Relaxed surfaces of Ba4Zn3Si20 (Pm-3n)

Miller indices refer to the conventional cell with roughly a = 10.4 Å. A slab's termination, or an adsorbate's site, needn't be the most stable one. Unless it was free, the lattice is the bulk crystal's, which may come from another functional.

A (111) slab (16 Ba, 80 Si and 12 Zn atoms), relaxed in r2SCAN with the first 45 atoms held:
108
Lattice="14.7384 0 0 7.3692 12.7639 0 0 0 28.4748" pbc="T T F"
Si 2.718 1.569 12.339
Si 12.02 1.569 12.339
Si 7.369 9.625 12.339
Si 13.874 3.095 12.359
Si 19.86 10.467 12.359
Si 10.482 11.965 12.359
Zn 12.896 5.318 12.733
Ba 16.581 5.318 12.733
Ba 11.054 8.509 12.733
Zn 18.423 8.509 12.733
Zn 12.896 11.7 12.733
Ba 16.581 11.7 12.733
Si 6.505 1.159 13.108
Si 4.651 2.685 13.128
Si 10.087 2.685 13.128
Si 10.482 5.053 13.108
Si 5.121 6.551 13.108
Si 7.369 7.393 13.128
Si 15.603 2.097 13.771
Si 8.753 10.967 13.771
Si 19.86 12.464 13.771
Si 14.738 8.509 13.917
Ba 7.369 4.255 14.237
Si 0 0 14.558
Si 13.874 6.413 14.704
Si 16.987 8.809 14.704
Si 13.355 10.306 14.704
Si 7.369 1.116 15.347
Si 4.651 5.824 15.347
Si 10.087 5.824 15.347
Si 9.617 1.958 15.367
Si 4.256 3.456 15.367
Si 8.234 7.35 15.367
Ba 3.685 0 15.742
Zn 11.054 0 15.742
Zn 1.842 3.191 15.742
Ba 12.896 3.191 15.742
Ba 5.527 9.573 15.742
Zn 9.212 9.573 15.742
Si 15.603 5.414 16.116
Si 12.02 6.94 16.136
Si 17.456 6.94 16.136
Si 11.626 9.308 16.116
Si 16.987 10.806 16.116
Si 14.738 11.648 16.136
Ba 14.738 8.509 8.123
Si 0 0 8.223
Si 2.286 0.318 8.62
Si 13.32 1.821 8.62
Si 6.502 10.625 8.62
Si 17.046 6.35 9.171
Si 11.715 7.591 9.171
Si 15.455 11.587 9.171
Si 15.014 5.397 9.745
Si 11.905 9.827 9.745
Si 17.296 10.304 9.745
Ba 5.47 0.848 9.763
Ba 11.269 4.313 9.763
Ba 5.368 7.602 9.763
Zn 9.197 0.808 9.975
Si 11.639 0.827 10.045
Si 2.266 2.27 10.045
Zn 3.47 4.395 9.975
Zn 9.44 7.561 9.975
Si 8.202 9.666 10.045
Si 14.758 3.11 10.097
Si 10.053 11.191 10.097
Si 19.404 11.226 10.097
Si 7.369 4.255 10.685
Si 13.383 6.728 10.76
Si 16.958 8.226 10.76
Si 13.874 10.573 10.76
Ba 0 0 11.284
Si 14.738 8.509 11.562
Si 8.192 2.205 11.707
Si 5.183 4.567 11.707
Si 8.733 5.992 11.707
Si 6.013 2.52 16.762
Si 9.55 3.947 16.762
Si 6.545 6.297 16.762
Si 0 0 16.942
Ba 14.738 8.509 17.189
Si 12.528 0.291 17.73
Si 1.357 1.769 17.73
Si 8.223 10.704 17.73
Si 7.369 4.255 17.782
Si 14.72 5.396 18.394
Si 12.478 6.255 18.429
Si 17.821 7.678 18.429
Si 17.444 10.05 18.394
Si 12.052 10.082 18.394
Si 13.917 11.594 18.429
Zn 5.346 0.943 18.483
Zn 11.249 4.158 18.483
Zn 5.513 7.663 18.483
Ba 9.354 0.933 18.685
Ba 3.5 4.196 18.685
Ba 9.253 7.635 18.685
Si 14.497 3.095 18.806
Si 19.548 11.007 18.806
Si 10.17 11.426 18.806
Si 3.054 0.876 19.192
Si 12.453 2.207 19.192
Si 6.601 9.681 19.192
Si 16.153 6.684 19.859
Si 12.45 8.197 19.859
Si 15.612 10.647 19.859
Si 14.738 8.509 20.245

A (211) slab (24 Ba, 120 Si and 18 Zn atoms), relaxed in r2SCAN with the first 54 atoms held:
162
Lattice="14.7384 0 0 0 18.0508 0 0 0 28.0646" pbc="T T F"
Si 12.49 8.559 12.155
Si 2.248 17.584 12.155
Si 0 0.32 12.454
Zn 3.685 1.504 12.454
Ba 11.054 1.504 12.454
Si 0 2.688 12.454
Ba 0 6.017 12.454
Si 0 9.346 12.454
Ba 3.685 10.53 12.454
Zn 11.054 10.53 12.454
Si 0 11.713 12.454
Ba 0 15.042 12.454
Si 2.248 3.475 12.754
Si 12.49 12.501 12.754
Si 11.626 4.887 13.253
Si 3.113 13.913 13.253
Ba 5.527 4.513 13.518
Zn 9.212 4.513 13.518
Zn 5.527 13.538 13.518
Ba 9.212 13.538 13.518
Si 7.369 1.11 13.57
Si 6.505 7.896 13.614
Si 7.369 10.135 13.57
Si 8.234 16.921 13.614
Si 2.718 7.127 14.023
Si 12.02 7.127 14.023
Si 2.718 16.152 14.023
Si 12.02 16.152 14.023
Si 13.355 3.475 14.251
Si 1.383 12.501 14.251
Si 5.121 1.13 14.412
Si 9.617 10.155 14.412
Si 8.234 6.484 14.612
Si 0.865 8.559 14.551
Si 6.505 15.509 14.612
Si 13.874 17.584 14.551
Si 2.248 4.887 14.751
Si 12.49 13.913 14.751
Si 8.753 2.542 14.912
Si 5.986 11.567 14.912
Si 4.651 7.916 15.139
Si 10.087 7.916 15.139
Si 4.651 16.941 15.139
Si 10.087 16.941 15.139
Si 13.874 7.147 15.549
Si 0.865 16.172 15.549
Ba 1.842 1.504 15.645
Zn 12.896 1.504 15.645
Si 0 4.907 15.593
Zn 1.842 10.53 15.645
Ba 12.896 10.53 15.645
Si 0 13.933 15.593
Si 10.482 1.13 15.91
Si 4.256 10.155 15.91
Si 9.75 5.534 7.798
Si 4.988 14.559 7.798
Ba 7.378 3.082 7.977
Ba 7.361 12.108 7.977
Si 5.019 0.702 8.391
Si 9.719 9.727 8.391
Ba 3.808 7.422 8.512
Zn 10.808 7.56 8.51
Ba 10.931 16.447 8.512
Zn 3.931 16.586 8.51
Si 7.774 6.443 8.578
Si 6.964 15.468 8.578
Si 7.689 8.676 8.692
Si 7.05 17.701 8.692
Si 10.391 1.831 8.894
Si 4.347 10.857 8.894
Si 0.02 7.13 9.188
Si 14.719 16.155 9.188
Ba 1.943 1.624 9.305
Si 0.868 4.859 9.287
Ba 12.796 10.649 9.305
Si 13.87 13.885 9.287
Zn 12.646 1.503 9.576
Zn 2.092 10.528 9.576
Si 10.082 4.079 9.678
Si 4.619 4.189 9.67
Si 4.657 13.105 9.678
Si 10.119 13.214 9.67
Si 8.747 0.525 10.053
Si 5.991 9.55 10.053
Si 12.565 7.136 10.187
Si 2.173 16.161 10.187
Si 13.882 3.482 10.319
Si 6.477 5.527 10.306
Si 0.856 12.507 10.319
Si 8.261 14.552 10.306
Si 5.104 1.987 10.442
Si 9.634 11.012 10.442
Si 1.343 8.486 10.668
Si 13.395 17.511 10.668
Si 2.708 4.91 10.878
Si 12.015 4.884 10.869
Si 2.724 13.909 10.869
Si 12.031 13.936 10.878
Si 7.344 1.957 11.341
Si 8.247 4.14 11.263
Si 7.395 10.983 11.341
Si 6.492 13.166 11.263
Zn 5.544 7.525 11.407
Ba 9.263 7.527 11.412
Ba 5.475 16.552 11.412
Zn 9.195 16.551 11.407
Si 3.112 7.134 11.691
Si 11.626 16.159 11.691
Si 5.175 2.51 16.439
Si 9.564 11.535 16.439
Zn 3.711 4.47 16.634
Ba 11.061 4.571 16.598
Zn 11.027 13.495 16.634
Ba 3.678 13.596 16.598
Ba 7.393 0.019 16.721
Si 7.386 5.698 16.713
Ba 7.345 9.044 16.721
Si 7.352 14.723 16.713
Si 7.424 3.313 16.759
Si 7.314 12.338 16.759
Si 5.135 6.453 16.965
Si 9.603 15.479 16.965
Si 10.497 7.903 17.538
Si 4.242 16.928 17.538
Zn 12.897 7.523 17.822
Zn 1.841 16.548 17.822
Si 13.958 1.861 17.858
Si 0.065 4.079 17.851
Si 0.781 10.886 17.858
Si 14.673 13.105 17.851
Ba 1.662 7.434 18.198
Ba 13.076 16.46 18.198
Si 4.699 1.073 18.344
Si 10.114 1.083 18.316
Si 4.624 10.108 18.316
Si 10.04 10.099 18.344
Si 8.737 6.552 18.515
Si 6.001 15.577 18.515
Si 2.292 4.192 18.622
Si 12.446 13.218 18.622
Si 0.9 0.493 18.82
Si 13.838 9.518 18.82
Si 2.589 1.956 18.941
Si 8.254 2.494 18.908
Si 12.15 10.981 18.941
Si 6.485 11.519 18.908
Si 13.307 5.471 18.986
Si 5.049 7.802 19
Si 1.432 14.496 18.986
Si 9.69 16.827 19
Si 12.013 2.19 19.085
Si 2.726 11.216 19.085
Ba 5.399 4.403 19.633
Ba 9.34 13.428 19.633
Zn 9.4 4.512 19.652
Si 7.294 7.995 19.708
Zn 5.338 13.538 19.652
Si 7.444 17.02 19.708
Si 6.537 1.135 19.923
Si 8.201 10.16 19.923
Si 11.721 4.224 20.037
Si 3.017 13.25 20.037

A (110) slab (16 Ba, 80 Si and 12 Zn atoms), relaxed in r2SCAN with the first 44 atoms held:
108
Lattice="10.4216 0 0 0 14.7384 0 0 0 30.1326" pbc="T T F"
Si 2.031 0.865 12.156
Si 8.39 0.865 12.156
Si 3.179 6.505 12.156
Si 7.242 6.505 12.156
Ba 5.211 0 13.021
Si 3.289 2.718 13.021
Si 7.133 2.718 13.021
Si 1.922 4.651 13.021
Si 8.5 4.651 13.021
Ba 0 7.369 13.021
Si 1.922 10.087 13.021
Si 8.5 10.087 13.021
Si 3.289 12.02 13.021
Si 7.133 12.02 13.021
Si 3.179 8.234 13.886
Si 7.242 8.234 13.886
Si 2.031 13.874 13.886
Si 8.39 13.874 13.886
Si 0 10.482 14.405
Si 5.211 11.626 14.405
Ba 0 1.842 14.863
Ba 5.211 5.527 14.863
Zn 5.211 9.212 14.863
Zn 0 12.896 14.863
Si 3.988 2.248 15.269
Si 6.434 2.248 15.269
Si 1.223 5.121 15.269
Si 9.199 5.121 15.269
Si 3.289 0 15.739
Si 7.133 0 15.739
Si 1.922 7.369 15.739
Si 8.5 7.369 15.739
Si 0 8.753 16.134
Si 5.211 13.355 16.134
Zn 2.605 3.685 16.706
Zn 7.816 3.685 16.706
Ba 2.605 11.054 16.706
Ba 7.816 11.054 16.706
Si 5.211 8.753 17.278
Si 0 13.355 17.278
Si 1.922 0 17.672
Si 8.5 0 17.672
Si 3.289 7.369 17.672
Si 7.133 7.369 17.672
Si 4.061 9.546 8.059
Si 6.361 9.546 8.059
Si 1.15 12.561 8.059
Si 9.271 12.561 8.059
Si 0 1.603 8.745
Si 5.211 5.766 8.745
Si 3.613 7.426 8.687
Si 6.809 7.426 8.687
Si 1.598 14.681 8.687
Si 8.824 14.681 8.687
Zn 2.605 11.054 9.211
Zn 7.816 11.054 9.211
Ba 2.605 3.685 9.286
Ba 7.816 3.685 9.286
Si 5.211 1.516 9.866
Si 0 5.853 9.866
Si 3.34 0.056 10.271
Si 7.082 0.056 10.271
Si 1.871 7.313 10.271
Si 8.55 7.313 10.271
Si 1.217 9.602 10.717
Si 9.205 9.602 10.717
Si 3.994 12.506 10.717
Si 6.428 12.506 10.717
Zn 0 1.82 11.211
Zn 5.211 5.549 11.211
Ba 5.211 9.257 11.227
Ba 0 12.851 11.227
Si 5.211 3.118 11.663
Si 0 4.251 11.663
Si 1.216 2.205 18.169
Si 9.206 2.205 18.169
Si 3.995 5.164 18.169
Si 6.426 5.164 18.169
Zn 0 9.201 18.506
Zn 5.211 12.906 18.506
Ba 5.211 1.951 18.618
Ba 0 5.418 18.618
Si 5.211 10.474 18.966
Si 0 11.634 18.966
Si 2.06 8.204 19.514
Si 8.362 8.204 19.514
Si 3.151 13.904 19.514
Si 7.271 13.904 19.514
Si 3.273 10.11 20.264
Si 7.148 10.11 20.264
Si 1.938 11.998 20.264
Si 8.484 11.998 20.264
Si 1.906 2.695 20.425
Si 8.516 2.695 20.425
Si 3.305 4.674 20.425
Si 7.117 4.674 20.425
Ba 5.211 7.528 20.89
Ba 0 14.579 20.89
Si 3.123 0.787 21.274
Si 7.299 0.787 21.274
Si 2.088 6.582 21.274
Si 8.333 6.582 21.274
Si 0 3.301 21.678
Si 5.211 4.069 21.678
Ba 0 9.308 21.782
Ba 5.211 12.799 21.782
Zn 5.211 1.72 21.861
Zn 0 5.649 21.861

A (100) slab (8 Ba, 40 Si and 6 Zn atoms), relaxed in r2SCAN with the first 21 atoms held:
54
Lattice="10.4216 0 0 0 10.4216 0 0 0 24.9988" pbc="T T F"
Si 0 3.179 10.665
Si 0 7.242 10.665
Ba 0 0 11.888
Si 3.179 1.223 11.888
Si 7.242 1.223 11.888
Zn 5.211 2.605 11.888
Ba 2.605 5.211 11.888
Ba 7.816 5.211 11.888
Zn 5.211 7.816 11.888
Si 3.179 9.199 11.888
Si 7.242 9.199 11.888
Si 0 3.179 13.111
Si 0 7.242 13.111
Si 1.922 1.922 13.81
Si 8.5 1.922 13.81
Si 1.922 8.5 13.81
Si 8.5 8.5 13.81
Si 5.211 3.988 13.919
Si 5.211 6.434 13.919
Ba 5.211 0 14.493
Zn 0 5.211 14.493
Si 2.096 5.211 8.492
Si 8.326 5.211 8.492
Si 3.304 3.315 8.725
Si 7.118 3.315 8.725
Si 3.304 7.107 8.725
Si 7.118 7.107 8.725
Si 1.159 0 8.759
Si 9.263 0 8.759
Ba 5.211 0 9.183
Zn 0 5.211 9.415
Si 5.211 3.989 9.831
Si 5.211 6.432 9.831
Si 1.912 1.903 9.96
Si 8.51 1.903 9.96
Si 1.912 8.519 9.96
Si 8.51 8.519 9.96
Si 1.215 0 15.112
Si 9.206 0 15.112
Si 3.313 3.326 15.203
Si 7.109 3.326 15.203
Si 3.313 7.096 15.203
Si 7.109 7.096 15.203
Si 2.048 5.211 15.914
Si 8.373 5.211 15.914
Ba 0 2.806 16.754
Ba 0 7.615 16.754
Zn 2.829 0 16.953
Zn 7.592 0 16.953
Si 4.049 2.003 17.054
Si 6.372 2.003 17.054
Si 4.049 8.419 17.054
Si 6.372 8.419 17.054
Ba 5.211 5.211 17.34

A (210) slab (24 Ba, 120 Si and 18 Zn atoms), relaxed in r2SCAN with the first 58 atoms held:
162
Lattice="10.4216 0 0 0 23.3035 0 0 0 29.4359" pbc="T T F"
Si 1.922 2.082 12.215
Si 8.5 2.082 12.215
Si 3.988 10.23 12.561
Si 6.434 10.23 12.561
Si 3.289 12.511 12.826
Si 7.133 12.511 12.826
Si 5.211 13.949 12.889
Ba 0 4.661 13.074
Ba 0 10.487 13.074
Ba 2.605 16.312 13.074
Ba 7.816 16.312 13.074
Ba 0 22.138 13.074
Si 5.211 18.676 13.259
Si 3.289 20.114 13.322
Si 7.133 20.114 13.322
Si 3.988 22.395 13.587
Si 6.434 22.395 13.587
Si 1.922 7.239 13.934
Si 8.5 7.239 13.934
Ba 5.211 2.33 14.239
Si 3.179 5.208 14.168
Si 7.242 5.208 14.168
Zn 0 13.982 14.239
Si 0 18.315 14.344
Si 1.223 1.817 14.496
Si 9.199 1.817 14.496
Si 3.289 9.073 14.545
Si 7.133 9.073 14.545
Si 2.031 12.745 14.858
Si 8.39 12.745 14.858
Si 5.211 15.042 15.076
Si 1.922 19.502 15.156
Si 8.5 19.502 15.156
Zn 2.605 0 15.404
Zn 7.816 0 15.404
Zn 5.211 5.826 15.404
Si 0 7.176 15.371
Ba 5.211 11.652 15.404
Si 0 16.127 15.438
Zn 5.211 17.478 15.404
Si 1.922 3.801 15.653
Si 8.5 3.801 15.653
Si 5.211 8.261 15.732
Si 2.031 10.558 15.951
Si 8.39 10.558 15.951
Si 3.289 14.23 16.264
Si 7.133 14.23 16.264
Si 1.223 21.486 16.313
Si 9.199 21.486 16.313
Si 0 4.989 16.465
Zn 0 9.321 16.57
Si 3.179 18.096 16.641
Si 7.242 18.096 16.641
Ba 5.211 20.973 16.57
Si 1.922 16.064 16.875
Si 8.5 16.064 16.875
Si 3.988 0.909 17.221
Si 6.434 0.909 17.221
Si 4.042 19.752 7.95
Si 6.38 19.752 7.95
Si 3.256 21.978 8.109
Si 7.165 21.978 8.109
Si 5.211 0.095 8.258
Ba 0 14.168 8.337
Ba 0 19.25 8.54
Ba 2.811 2.309 8.595
Ba 7.61 2.309 8.595
Si 5.211 4.708 8.693
Ba 0 8.428 8.68
Si 3.499 6.225 8.883
Si 6.923 6.225 8.883
Si 4.048 8.43 8.964
Si 6.374 8.43 8.964
Si 1.91 16.575 9.319
Si 8.511 16.575 9.319
Si 0 4.258 9.507
Ba 5.211 11.94 9.637
Si 3.192 14.643 9.629
Si 7.23 14.643 9.629
Si 3.3 18.436 9.815
Si 7.122 18.436 9.815
Zn 0 23.174 9.93
Si 1.152 11.27 9.96
Si 9.269 11.27 9.96
Si 2.089 22.048 10.189
Si 8.333 22.048 10.189
Si 1.862 5.512 10.416
Si 8.56 5.512 10.416
Si 5.211 1.087 10.528
Si 0 2.163 10.727
Zn 2.613 9.413 10.679
Zn 7.809 9.413 10.679
Ba 5.211 21.062 10.682
Zn 5.211 15.258 10.832
Si 0 16.522 10.758
Zn 5.211 3.509 10.868
Si 1.903 13.254 11.032
Si 8.519 13.254 11.032
Si 5.211 17.66 11.052
Si 2.045 19.878 11.283
Si 8.377 19.878 11.283
Si 3.297 0.254 11.637
Si 7.124 0.254 11.637
Si 1.233 7.501 11.62
Si 9.189 7.501 11.62
Ba 5.211 6.905 11.77
Si 0 14.393 11.854
Zn 0 18.675 11.938
Si 3.133 4.124 11.979
Si 7.289 4.124 11.979
Si 3.306 3.145 17.5
Si 7.115 3.145 17.5
Si 5.211 4.555 17.527
Ba 0 12.812 17.599
Ba 0 1.258 17.693
Ba 0 18.623 17.704
Ba 2.653 7.02 17.848
Ba 7.769 7.02 17.848
Si 5.211 9.378 17.878
Si 3.266 10.792 18.019
Si 7.155 10.792 18.019
Si 3.993 13.096 18.286
Si 6.428 13.096 18.286
Si 1.886 21.222 18.633
Si 8.536 21.222 18.633
Si 3.094 19.146 18.844
Si 7.327 19.146 18.844
Zn 0 4.654 18.952
Si 0 8.965 19.002
Ba 5.211 16.471 18.954
Si 1.207 15.832 19.154
Si 9.215 15.832 19.154
Si 3.322 23.053 19.188
Si 7.099 23.053 19.188
Si 2.023 3.291 19.512
Si 8.399 3.291 19.512
Si 5.211 5.609 19.697
Zn 5.211 19.945 19.661
Si 1.869 10.114 19.88
Si 8.553 10.114 19.88
Zn 2.348 13.882 19.91
Zn 8.074 13.882 19.91
Zn 5.211 8.044 20.008
Si 0 6.816 20.103
Si 0 21.133 20.127
Si 5.211 22.169 20.32
Si 1.96 17.706 20.377
Si 8.462 17.706 20.377
Si 2.044 1.198 20.568
Si 8.378 1.198 20.568
Si 3.177 4.969 20.649
Si 7.245 4.969 20.649
Si 0 18.873 20.819
Ba 5.211 2.218 20.948
Si 1.129 12.122 20.857
Si 9.293 12.122 20.857
Zn 0 0.105 20.955
Si 2.074 6.881 21.132
Si 8.348 6.881 21.132
Ba 5.211 11.28 21.076
Si 3.239 8.792 21.279
Si 7.183 8.792 21.279
